Relaxed structures from a DFT study of an O vacancy near the interface of amorphous Al2O3 on amorphous InGaZnO4

They can include metastable forms and reference structures, such as a clean host or a free molecule. Learned potentials proposed many of the starting structures, and made any amorphous part.

A reaction's end (Al52Ga20HIn20O157Zn20, charge +1), relaxed in r2SCAN:
270
Lattice="11 0 0 0 11 0 0 0 25.6374" pbc="T T T"
O 7.563 9.49 0.232
O 0.265 9.904 0.23
Ga 8.286 3.758 0.337
In 2.538 3.944 0.541
O 5.672 7.171 0.636
Zn 6.951 0.264 0.702
Zn 3.542 0.54 0.697
Ga 5.667 5.291 1.111
O 8.95 5.332 1.111
In 3.555 7.51 1.089
O 1.374 7.713 1.132
In 9.402 9.082 1.058
O 5.828 3.22 1.194
In 10.934 6.135 1.182
O 3.814 5.384 1.333
O 9.069 2.655 1.613
Zn 10.972 2.876 1.647
O 3.332 9.801 1.593
O 0.39 0.954 1.736
O 3.063 2.191 1.662
Zn 1.453 9.643 1.84
O 0.917 4.457 2.184
O 5.805 0.28 2.349
O 9.636 7.54 2.538
O 8.779 10.598 2.456
Ga 5.782 2.108 2.592
O 6.377 5.553 2.879
Zn 8.435 5.817 2.976
Ga 10.354 0.29 3.091
O 4.286 7.691 3.093
Ga 2.83 2.016 3.46
Zn 8.846 2.871 3.521
O 0.391 9.721 3.497
In 4.258 9.869 3.493
O 1.041 6.704 3.701
O 7.155 2.078 3.826
O 4.582 2.675 3.907
Zn 4.975 4.688 3.998
Ga 1.324 4.864 3.985
Ga 10.729 7.974 3.977
In 7.365 10.912 4.132
O 2.893 0.347 4.165
O 9.353 4.547 4.262
Zn 2.862 7.109 4.28
In 6.02 7.318 4.302
O 1.61 3 4.369
O 10.096 1.46 4.483
O 6.013 9.382 4.467
O 3.192 5.181 4.58
O 7.922 6.884 4.995
Zn 1.588 10.18 5.046
O 2.945 8.824 5.133
Ga 5.705 2.417 5.516
O 6.168 4.223 5.537
O 8.76 10.051 5.468
Zn 0.118 2.95 5.675
O 10.648 8.121 5.777
O 6.575 0.883 5.942
O 0.842 4.909 5.914
In 8.276 4.98 5.968
O 5.047 6.822 6.132
In 2.781 4.059 6.411
In 9.757 0.54 6.474
O 4.132 2.335 6.601
In 8.654 8.231 6.585
Zn 0.278 6.536 6.749
O 0.813 10.748 6.736
In 3.867 8.294 6.941
O 9.713 2.622 7.023
Zn 2.727 0.933 7.112
O 1.487 2.523 7.187
O 4.127 10.4 7.317
Zn 5.647 5.39 7.369
O 9.39 6.302 7.392
O 1.733 7.686 7.618
In 6.339 10.815 7.669
O 7.418 4.424 7.795
O 7.03 8.809 7.795
Ga 0.804 9.297 7.904
O 8.426 0.404 8.133
O 4 4.517 8.051
In 8.078 2.543 8.499
O 6.071 1.866 8.64
Ga 4.409 2.711 8.556
O 10.109 9.049 8.636
In 0.244 3.043 8.812
Zn 8.519 5.512 9.025
O 3.32 1.173 9.137
O 4.186 8.325 9.052
Ga 3.863 10.223 9.226
O 5.938 6.112 9.263
O 1.943 9.768 9.357
O 10.933 1.124 9.581
O 9.423 3.799 9.632
Zn 2.257 7.614 9.581
In 6.302 8.145 9.651
O 5.686 10.383 9.822
O 1.73 3.885 9.983
In 9.35 10.898 9.969
Zn 1.633 0.516 10.138
Ga 9.989 7.89 10.14
O 8.32 7.06 10.231
Ga 4.697 5.276 10.315
O 4.569 3.408 10.38
O 0.499 6.925 10.377
Zn 6.106 1.268 10.548
O 8.061 1.477 10.584
O 3.211 6.408 10.759
Ga 2.906 2.984 11.171
O 9.758 9.357 11.31
In 1.271 5.337 11.563
O 2.199 1.391 11.72
In 9.191 2.831 11.682
O 3.41 9.358 11.822
Zn 7.531 6.253 11.946
O 5.45 5.919 12.001
Ga 4.242 7.502 11.969
O 5.92 8.473 11.96
O 10.965 3.701 12.146
O 5.245 1.218 12.245
O 8.152 4.523 12.401
Zn 5.04 10.322 12.363
O 2.869 4.221 12.508
O 10.155 1.117 12.793
Ga 0.979 1.285 13.075
Ga 9.822 8.905 13.099
O 8.332 7.705 13.232
Ga 2.316 9.131 13.315
Zn 4.374 4.881 13.413
O 0.585 8.263 13.399
O 3.285 7.356 13.509
Ga 5.954 2.043 13.685
O 0.674 5.576 13.657
Ga 6.725 8.426 13.748
O 7.811 2.189 13.8
Al 0.039 3.981 13.888
O 1.542 10.755 13.925
O 5.899 3.848 14.018
Al 7.786 4.051 14.058
O 6.283 10.175 14.057
O 1.032 2.603 14.335
Al 0.712 6.972 14.63
O 9.511 9.909 14.588
In 9.331 1.038 14.781
O 9.516 3.867 14.822
O 7.499 5.544 15.083
O 3.141 9.235 15.107
O 5.788 7.59 15.235
O 4.155 5.701 15.338
Al 3.67 7.51 15.321
O 5.345 1.45 15.372
O 10.264 7.237 15.584
Al 1.973 10.438 15.659
Al 6.211 10.93 15.651
O 3.103 3.406 15.836
Al 5.845 5.681 15.825
O 2.01 6.776 15.765
Al 8.723 6.475 16.008
Al 1.438 2.526 16.091
Al 2.511 5.056 16.108
Al 9.866 8.965 16.057
O 7.853 0.289 16.219
O 2.282 1.001 16.304
O 10.569 1.862 16.422
Al 4.625 2.757 16.409
O 0.739 4.26 16.366
O 8.231 8.205 16.37
O 0.495 9.663 16.387
Al 9.898 3.569 16.64
O 5.774 4.096 16.776
O 5.557 9.758 16.782
Al 6.538 8.219 16.893
O 8.119 2.816 17.174
O 9.004 5.15 17.185
O 4.012 7.674 17.301
O 6.685 6.35 17.424
Al 7.349 4.35 17.533
Al 7.927 1.167 17.75
O 2.752 10.168 17.709
Al 4.222 9.326 17.844
O 4.314 1.946 17.93
O 2.636 5.219 17.88
O 1.564 2.53 18.1
Al 1.011 9.575 18.098
Al 2.665 1.05 18.151
Al 2.79 6.885 18.345
O 10.327 3.48 18.501
Al 1.182 4.304 18.49
O 6.506 0.58 18.64
O 1.418 7.947 18.591
O 10.188 9.061 18.56
O 9.337 0.805 18.744
Al 10.912 1.775 18.681
O 6.759 8.552 18.682
O 0.161 5.758 18.849
O 0.865 0.178 18.863
Al 9.558 5.02 19.149
Al 7.212 6.905 19.128
H 7.619 4.541 19.169
O 8.919 6.747 19.321
Al 10.715 7.43 19.262
Al 5.132 1.551 19.471
O 4.577 9.354 19.639
Al 9.483 10.292 19.651
Al 6.387 10.022 19.769
O 3.363 0.893 19.891
O 3.516 6.719 19.965
O 1.835 4.248 20.304
O 6.021 6.264 20.283
O 0.421 1.893 20.48
O 5.999 2.888 20.457
O 7.99 10.17 20.506
Al 0.95 0.181 20.746
Al 4.863 7.736 20.761
O 5.595 0.393 20.872
O 9.702 4.701 20.906
O 2.061 9.754 20.855
Al 3.747 10.468 20.945
Al 5.939 4.618 21.023
Al 2.874 5.478 21.04
O 0.07 7.476 20.992
O 10.425 10.345 21.096
O 6.236 8.708 21.437
Al 1.266 3.022 21.457
O 4.263 4.571 21.712
Al 0.009 5.789 21.8
Al 1.638 8.179 21.781
Al 6.589 1.668 21.85
O 3.619 8.248 22.004
O 1.784 6.296 22.144
Al 7.579 9.611 22.137
O 8.245 2.349 22.27
Al 8.848 4.207 22.396
O 7.143 4.852 22.353
O 2.629 2.451 22.52
O 0.98 0.43 22.557
O 0.392 4.001 22.619
O 3.865 10.944 22.751
Al 10.581 10.23 22.891
O 6.95 0.091 23.004
Al 4.061 3.348 22.989
O 9.037 9.076 23.005
O 5.575 2.435 23.126
O 9.724 5.945 23.057
Al 2.446 0.834 23.317
O 0.74 8.836 23.278
O 5.027 6.432 23.542
Al 4.135 7.896 23.637
Al 6.574 5.77 23.776
Al 9.259 7.463 23.776
Al 5.329 10.82 23.765
Al 8.709 1.746 23.895
O 9.979 0.533 24.197
O 9.302 3.556 24.215
O 7.569 7.172 24.233
Al 0.094 3.93 24.332
O 5.346 9.113 24.252
O 4.025 3.462 24.735
O 2.814 8.024 24.76
O 2.143 0.523 24.98
Al 5.698 2.648 25.047
Al 1.031 8.378 25.017
O 6.672 4.603 25.13
O 5.184 0.816 25.235
O 7.487 1.96 25.185
O 0.976 5.15 25.216
O 10.255 7.649 25.232
Al 6.544 8.236 25.228
O 0.574 2.57 25.34
Al 0.433 0.737 25.509

A reaction's end (Al52Ga20HIn20O157Zn20, charge +1), relaxed in r2SCAN:
270
Lattice="11 0 0 0 11 0 0 0 25.6374" pbc="T T T"
O 7.588 9.481 0.267
O 0.31 9.915 0.29
Ga 8.287 3.792 0.391
In 2.591 3.94 0.526
Zn 6.905 0.252 0.625
O 5.714 7.131 0.612
Zn 3.654 0.516 0.725
Ga 5.705 5.284 1.147
O 8.971 5.364 1.121
In 3.594 7.498 1.075
O 1.412 7.702 1.134
In 9.437 9.091 1.109
O 5.948 3.243 1.202
In 10.972 6.137 1.175
O 3.851 5.377 1.352
O 3.135 2.201 1.632
O 9.099 2.665 1.612
Zn 10.996 2.889 1.644
O 3.384 9.736 1.552
O 0.46 0.987 1.767
Zn 1.522 9.604 1.87
O 5.631 0.321 2.133
O 0.945 4.459 2.183
Ga 5.823 2.079 2.576
O 9.715 7.523 2.562
O 8.888 10.54 2.59
O 6.428 5.553 2.911
Zn 8.49 5.81 3.003
Ga 10.471 0.293 3.148
O 4.392 7.695 3.087
Ga 2.901 1.992 3.427
In 4.404 9.876 3.419
Zn 8.865 2.803 3.536
O 0.489 9.702 3.53
O 1.149 6.691 3.71
O 7.183 1.94 3.811
O 4.646 2.658 3.904
Zn 5.044 4.679 4.047
Ga 1.379 4.838 3.976
Ga 10.828 7.944 3.991
O 2.988 0.305 4.094
O 9.331 4.498 4.26
Zn 2.973 7.096 4.284
In 6.121 7.348 4.315
O 6.203 9.426 4.344
O 1.684 2.957 4.355
In 7.635 10.913 4.372
O 10.098 1.448 4.51
O 3.241 5.154 4.59
O 8.005 6.893 5.04
Zn 1.729 10.134 5.028
O 3.1 8.802 5.156
Ga 5.734 2.341 5.529
Zn 0.106 2.813 5.627
O 6.217 4.144 5.562
O 10.751 8.054 5.79
O 8.934 10.101 5.785
O 0.829 4.807 5.867
In 8.299 4.96 5.979
O 6.679 0.885 6.064
O 5.144 6.769 6.121
In 2.777 3.952 6.347
O 4.128 2.241 6.565
Zn 0.34 6.436 6.728
In 8.777 8.193 6.695
O 1.002 10.647 6.76
In 9.95 0.428 6.998
In 3.972 8.223 6.974
Zn 2.767 0.82 7.098
O 9.723 2.547 7.104
O 1.485 2.443 7.159
Zn 5.658 5.308 7.376
O 9.46 6.215 7.399
O 4.238 10.315 7.388
O 1.851 7.537 7.595
O 7.451 4.408 7.819
O 7.037 8.75 7.802
Ga 0.897 9.128 7.845
In 6.397 10.783 7.785
O 3.976 4.442 8.013
O 8.393 0.344 8.457
In 8.043 2.527 8.539
Ga 4.345 2.648 8.528
O 10.175 8.885 8.485
O 6.02 1.856 8.644
In 0.245 3.02 8.763
Zn 8.576 5.486 9.032
O 3.3 1.097 9.093
O 4.231 8.235 9.101
O 10.886 0.959 9.253
O 5.909 6.02 9.281
Ga 3.879 10.125 9.287
O 1.964 9.655 9.353
Zn 2.241 7.51 9.582
In 6.336 8.059 9.634
O 9.479 3.808 9.657
Zn 1.59 0.477 9.961
O 1.665 3.853 10.012
O 5.662 10.362 9.967
Ga 9.966 7.898 10.073
O 8.3 7.024 10.233
Ga 4.638 5.209 10.303
O 0.441 6.87 10.337
In 9.326 0.163 10.433
O 4.485 3.342 10.387
Zn 5.974 1.418 10.569
O 7.907 1.737 10.652
O 3.155 6.319 10.779
Ga 2.836 2.963 11.216
O 9.611 9.281 11.3
O 2.1 1.337 11.586
In 1.162 5.287 11.574
In 9.146 3.027 11.691
O 3.506 9.287 11.768
Zn 7.38 6.285 11.932
O 5.367 5.816 12.007
Ga 4.243 7.426 11.955
O 6.019 8.317 11.973
O 5.112 1.188 12.243
Zn 5.179 10.263 12.168
O 10.073 0.974 12.338
O 0.003 3.562 12.29
O 8.093 4.622 12.456
O 2.761 4.152 12.608
Ga 0.847 1.2 12.89
Ga 9.872 8.891 13.092
O 0.663 8.285 13.198
Ga 2.387 9.151 13.252
Zn 4.312 4.845 13.479
O 0.4 5.624 13.548
O 3.297 7.333 13.502
O 8.359 7.628 13.507
Ga 5.892 1.952 13.668
O 7.758 2.15 13.682
Ga 6.671 8.435 13.794
O 1.533 10.745 13.819
O 6.329 10.221 14.002
O 5.807 3.743 14.055
Al 0.029 3.961 14.069
Al 7.644 4.026 14.057
O 0.587 2.225 14.377
Al 0.751 7.022 14.466
O 9.584 10.088 14.455
In 9.36 1.204 14.72
O 9.35 3.707 14.807
O 7.344 5.566 14.983
O 3.059 9.224 15.097
O 5.69 7.689 15.208
Al 8.679 6.726 15.341
Al 3.689 7.5 15.317
O 10.29 7.496 15.299
O 5.313 1.417 15.381
O 4.169 5.667 15.414
O 1.986 6.734 15.64
Al 1.875 10.443 15.578
Al 6.231 10.931 15.63
O 3.018 3.356 15.781
O 0.67 4.237 15.855
Al 9.822 9.11 15.93
Al 2.424 5.027 16.047
Al 5.852 5.575 16.004
Al 1.325 2.49 16.077
O 7.886 0.359 16.167
O 8.193 8.323 16.188
O 2.159 0.968 16.317
Al 4.544 2.716 16.397
O 0.412 9.75 16.41
O 10.454 1.957 16.61
Al 9.727 3.685 16.631
O 9.248 5.516 16.715
O 5.532 9.786 16.767
Al 6.543 8.269 16.866
O 5.67 4.029 16.956
H 8.464 5.562 17.297
O 3.892 7.704 17.286
O 8.036 2.908 17.35
O 6.538 6.522 17.375
Al 7.927 1.182 17.726
O 2.339 5.256 17.827
Al 4.186 9.35 17.814
O 2.689 10.148 17.78
O 4.204 1.859 17.891
O 1.51 2.62 18.047
Al 0.938 9.593 18.124
Al 2.572 1.026 18.16
Al 6.911 3.937 18.296
Al 2.701 6.896 18.323
O 10.339 3.716 18.413
O 1.27 7.885 18.532
O 6.476 0.589 18.563
Al 10.838 1.858 18.561
O 6.825 8.608 18.676
O 10.183 9.143 18.697
O 0.828 0.264 18.827
O 9.287 0.884 18.799
Al 1.175 4.289 18.793
Al 7.217 6.866 19.022
O 8.961 6.763 19.246
Al 5.097 1.596 19.421
Al 9.408 4.993 19.36
Al 10.659 7.48 19.373
O 0.204 5.696 19.552
O 4.591 9.419 19.631
Al 6.405 10.084 19.743
Al 9.457 10.382 19.712
O 5.949 3.285 19.771
O 3.342 0.856 19.934
O 3.523 6.731 19.904
O 6.041 6.415 20.295
O 0.422 2.022 20.408
O 2.083 4.118 20.357
O 7.971 10.209 20.552
Al 0.912 0.292 20.703
Al 4.873 7.797 20.717
O 5.764 0.693 20.847
O 1.91 9.739 20.78
Al 5.993 4.741 20.913
Al 3.587 10.349 20.933
O 9.572 4.564 21.021
Al 2.938 5.501 21.036
O 10.916 7.644 21.117
O 10.375 10.538 21.157
Al 1.355 2.976 21.512
O 6.173 8.809 21.47
Al 10.977 5.79 21.64
O 4.358 4.604 21.683
Al 1.534 8.213 21.787
O 3.589 8.34 21.947
O 1.758 6.353 22.014
Al 6.743 1.496 22.072
Al 7.596 9.567 22.15
O 7.113 4.858 22.344
O 8.305 2.306 22.376
O 1.049 0.551 22.505
Al 8.801 4.226 22.522
O 2.736 2.474 22.569
O 0.489 4.032 22.597
O 3.884 10.916 22.68
Al 10.612 10.304 22.909
Al 4.16 3.399 22.972
O 9.75 5.944 23.034
O 9.071 9.1 23.018
O 5.675 2.501 23.064
O 6.936 10.991 23.072
Al 2.517 0.859 23.321
O 0.785 8.949 23.313
O 5.006 6.465 23.483
Al 4.11 7.92 23.593
Al 6.545 5.798 23.758
Al 9.293 7.468 23.758
Al 5.293 10.754 23.751
Al 8.855 1.805 24.003
O 10.08 0.553 24.244
O 7.574 7.195 24.185
O 9.371 3.591 24.262
Al 0.179 3.966 24.307
O 5.316 9.089 24.304
O 4.123 3.522 24.72
O 2.809 7.996 24.734
O 2.219 0.503 24.979
Al 5.768 2.69 25.021
Al 1.05 8.404 25.035
O 5.188 0.864 25.122
O 6.712 4.609 25.095
O 7.533 1.949 25.184
O 1.044 5.171 25.218
O 10.279 7.669 25.228
Al 6.572 8.232 25.235
O 0.648 2.588 25.33
Al 0.533 0.743 25.555

A reaction's end (Al52Ga20HIn20O157Zn20, charge +1), relaxed in r2SCAN:
270
Lattice="11 0 0 0 11 0 0 0 25.6374" pbc="T T T"
O 7.579 9.472 0.261
O 0.299 9.905 0.272
Ga 8.287 3.806 0.366
In 2.573 3.936 0.519
Zn 6.9 0.252 0.604
O 5.696 7.116 0.597
Zn 3.655 0.517 0.728
Ga 5.69 5.272 1.142
O 8.96 5.376 1.107
In 3.582 7.491 1.087
O 1.399 7.697 1.128
In 9.43 9.088 1.107
O 5.927 3.239 1.191
In 10.963 6.131 1.162
O 3.836 5.37 1.345
O 3.376 9.726 1.541
O 3.115 2.201 1.624
O 9.084 2.674 1.591
Zn 10.983 2.882 1.637
O 0.441 0.98 1.755
Zn 1.514 9.609 1.857
O 5.608 0.324 2.1
O 0.935 4.456 2.165
Ga 5.822 2.074 2.566
O 9.714 7.52 2.553
O 8.886 10.536 2.586
O 6.426 5.553 2.898
Zn 8.485 5.811 2.994
Ga 10.466 0.292 3.15
O 4.394 7.694 3.084
Ga 2.901 1.999 3.422
In 4.4 9.876 3.409
Zn 8.858 2.808 3.521
O 0.489 9.704 3.518
O 1.161 6.697 3.69
O 7.187 1.927 3.788
O 4.648 2.658 3.894
Zn 5.053 4.679 4.045
Ga 1.385 4.845 3.958
Ga 10.834 7.942 3.976
O 2.984 0.307 4.071
O 9.33 4.501 4.247
O 1.68 2.966 4.343
Zn 2.979 7.1 4.296
In 6.126 7.353 4.31
O 6.205 9.43 4.323
In 7.638 10.913 4.372
O 10.099 1.46 4.502
O 3.248 5.158 4.571
O 8.007 6.901 5.038
Zn 1.731 10.142 5.018
O 3.105 8.812 5.149
Ga 5.727 2.346 5.529
Zn 0.102 2.84 5.621
O 6.23 4.142 5.552
O 0.832 4.827 5.846
O 10.756 8.062 5.77
O 8.941 10.116 5.787
O 6.672 0.888 6.05
In 8.308 4.968 5.974
O 5.143 6.782 6.113
In 2.778 3.969 6.333
O 4.122 2.252 6.553
Zn 0.351 6.456 6.718
In 8.786 8.206 6.697
O 1.007 10.673 6.744
In 9.956 0.458 6.989
In 3.988 8.247 6.971
Zn 2.758 0.848 7.101
O 9.719 2.58 7.098
O 1.478 2.476 7.157
Zn 5.661 5.337 7.383
O 9.475 6.223 7.388
O 4.231 10.342 7.373
O 1.865 7.555 7.59
O 7.452 4.439 7.817
O 7.041 8.771 7.81
Ga 0.92 9.153 7.832
In 6.401 10.806 7.784
O 3.979 4.463 7.983
O 10.196 8.888 8.445
O 8.401 0.379 8.451
In 8.048 2.563 8.544
Ga 4.356 2.684 8.518
O 6.029 1.889 8.628
In 0.25 3.061 8.767
Zn 8.575 5.521 9.027
O 3.303 1.142 9.092
O 4.236 8.267 9.1
O 10.904 1 9.246
O 5.929 6.057 9.279
O 1.97 9.691 9.336
Ga 3.878 10.158 9.269
Zn 2.271 7.51 9.574
O 9.482 3.84 9.671
In 6.341 8.098 9.659
O 5.653 10.414 9.939
Zn 1.599 0.501 9.973
O 1.66 3.887 10.035
Ga 10.013 7.925 10.048
O 8.338 7.074 10.207
In 9.34 0.212 10.417
O 4.51 3.385 10.378
Ga 4.707 5.248 10.356
O 0.483 6.898 10.37
Zn 5.981 1.412 10.554
O 7.909 1.774 10.655
O 3.197 6.341 10.79
Ga 2.863 2.994 11.204
O 9.764 9.355 11.232
O 2.109 1.378 11.592
In 1.185 5.302 11.619
In 9.147 3.055 11.715
O 3.433 9.33 11.782
O 5.438 5.885 12.03
Zn 7.526 6.371 11.973
Ga 4.244 7.482 11.954
O 5.937 8.426 11.95
Zn 5.089 10.322 12.232
O 5.156 1.25 12.26
O 0.013 3.55 12.346
O 10.056 0.984 12.351
O 8.162 4.68 12.509
O 2.81 4.173 12.606
Ga 0.831 1.261 12.876
Ga 9.822 8.942 13.031
O 8.317 7.801 13.224
Ga 2.311 9.121 13.254
O 0.569 8.282 13.356
Zn 4.357 4.897 13.457
O 3.289 7.345 13.493
O 0.439 5.611 13.588
Ga 5.961 2.045 13.659
O 7.826 2.22 13.715
Ga 6.691 8.464 13.766
O 1.488 10.759 13.78
O 6.292 10.234 14.017
O 5.882 3.839 14.082
Al 0.009 3.977 14.134
Al 7.726 4.119 14.122
O 0.525 2.209 14.417
O 9.529 10.049 14.479
Al 0.636 6.985 14.583
In 9.38 1.175 14.742
O 9.363 3.788 14.937
O 7.465 5.606 15.139
O 3.036 9.24 15.082
O 5.724 7.672 15.213
O 5.332 1.472 15.346
Al 3.652 7.52 15.302
O 4.165 5.699 15.4
O 10.191 7.32 15.514
Al 1.841 10.458 15.52
Al 6.21 10.968 15.62
O 3.017 3.356 15.735
O 1.972 6.752 15.67
O 0.71 4.243 15.892
Al 9.805 9.04 15.92
Al 2.443 5.031 16.03
Al 5.862 5.657 15.968
Al 1.321 2.494 16.088
Al 8.678 6.526 16.092
O 7.856 0.396 16.174
O 2.153 0.962 16.292
O 8.198 8.32 16.346
Al 4.527 2.73 16.352
O 0.405 9.722 16.365
O 10.428 1.939 16.651
Al 9.684 3.642 16.755
O 5.506 9.817 16.75
O 5.623 4.081 16.907
Al 6.499 8.297 16.866
O 9.226 5.322 17.246
O 3.927 7.715 17.289
O 6.612 6.524 17.407
O 7.998 2.89 17.477
Al 7.923 1.149 17.761
O 2.413 5.233 17.819
Al 4.187 9.365 17.827
O 2.704 10.174 17.781
O 4.228 1.88 17.859
O 1.547 2.597 18.038
Al 2.588 1.031 18.134
Al 0.95 9.617 18.077
Al 6.764 3.873 18.219
Al 2.706 6.895 18.299
O 10.397 3.61 18.517
O 1.313 7.936 18.512
O 6.454 0.589 18.58
Al 10.854 1.824 18.6
Al 1.196 4.274 18.743
O 6.743 8.662 18.681
O 10.197 9.163 18.665
O 0.841 0.251 18.83
O 9.284 0.853 18.822
H 7.629 4.9 19.149
Al 9.532 5.131 19.11
Al 7.219 6.99 19.064
O 8.939 6.874 19.302
Al 10.688 7.535 19.337
Al 5.08 1.608 19.413
O 0.241 5.77 19.361
O 5.908 3.333 19.741
O 4.563 9.438 19.66
Al 9.447 10.351 19.718
Al 6.375 10.115 19.772
O 3.364 0.896 19.909
O 3.502 6.727 19.901
O 6.028 6.408 20.27
O 0.422 1.966 20.428
O 2.01 4.126 20.356
O 7.955 10.183 20.555
Al 0.894 0.253 20.72
Al 4.839 7.794 20.729
O 1.935 9.749 20.802
O 5.759 0.72 20.852
O 9.54 4.705 20.859
Al 5.943 4.756 20.941
Al 3.584 10.409 20.915
Al 2.896 5.496 21.021
O 10.952 7.653 21.076
O 10.366 10.49 21.163
Al 1.299 2.974 21.511
O 6.15 8.799 21.479
Al 10.924 5.836 21.589
O 4.31 4.593 21.671
Al 1.561 8.202 21.796
O 1.708 6.308 22.014
O 3.557 8.268 21.975
Al 6.743 1.503 22.085
Al 7.58 9.553 22.159
O 8.32 2.311 22.338
O 7.131 4.845 22.302
Al 8.864 4.24 22.406
O 1.03 0.516 22.524
O 2.682 2.488 22.579
O 0.325 3.97 22.561
O 3.871 10.924 22.667
Al 10.6 10.284 22.921
O 5.662 2.523 23.043
Al 4.128 3.394 22.972
O 9.728 5.955 22.988
O 9.057 9.086 23.021
O 6.919 10.985 23.063
Al 2.495 0.856 23.328
O 0.774 8.919 23.31
O 5.029 6.429 23.456
Al 4.114 7.871 23.607
Al 6.572 5.769 23.739
Al 5.276 10.737 23.745
Al 9.284 7.458 23.76
Al 8.853 1.825 23.988
O 10.057 0.55 24.238
O 7.572 7.178 24.186
O 9.338 3.607 24.255
Al 0.143 3.951 24.298
O 5.31 9.069 24.291
O 4.105 3.514 24.715
O 2.805 7.959 24.735
O 2.211 0.499 24.985
Al 5.76 2.692 25.013
Al 1.046 8.385 25.032
O 5.171 0.863 25.098
O 6.702 4.592 25.081
O 7.517 1.937 25.156
O 1.026 5.158 25.186
O 10.273 7.654 25.221
Al 6.566 8.217 25.234
O 0.624 2.577 25.315
Al 0.517 0.735 25.549
